Relaxed structures: Im-3m Ta(100) on P42/nmc HfO2(001)

5 cells of Ta(100) on 4 of HfO2(001), with [012] along [100]; the film is strained by −3.2% and −3.2% in the plane and +4.4% along its normal. The learned potential PET-MAD placed the film on the substrate, for up to three pairs of terminations. DFT then relaxed up to 6 Å on each side of the interface, with the rest of the substrate held and the rest of the film rigid, and the same atoms of each slab alone.

The strained slab of Im-3m Ta(100) alone (Ta35), relaxed in r2SCAN+rVV10:
35
Lattice="7.1284 0 0 0 7.1284 0 0 0 23.04" pbc="T T F"
Ta 3.141 1.398 6.463
Ta 5.992 2.824 6.463
Ta 1.715 4.249 6.463
Ta 4.566 5.675 6.463
Ta 0.29 7.101 6.463
Ta 5.28 0.685 8.034
Ta 1.003 2.111 8.034
Ta 3.854 3.536 8.034
Ta 6.706 4.962 8.034
Ta 2.429 6.388 8.034
Ta 3.142 1.398 9.739
Ta 5.993 2.823 9.739
Ta 1.716 4.249 9.739
Ta 4.568 5.675 9.739
Ta 0.29 7.1 9.739
Ta 5.281 0.684 11.518
Ta 1.004 2.11 11.518
Ta 3.855 3.536 11.518
Ta 6.706 4.962 11.518
Ta 2.429 6.387 11.518
Ta 3.14 1.397 13.255
Ta 5.992 2.823 13.255
Ta 1.715 4.249 13.255
Ta 4.566 5.674 13.255
Ta 0.289 7.1 13.255
Ta 5.278 0.685 14.974
Ta 1 2.11 14.974
Ta 3.852 3.536 14.974
Ta 6.703 4.962 14.974
Ta 2.426 6.387 14.974
Ta 3.137 1.399 16.523
Ta 5.989 2.825 16.523
Ta 1.712 4.25 16.523
Ta 4.563 5.676 16.523
Ta 0.286 7.102 16.523
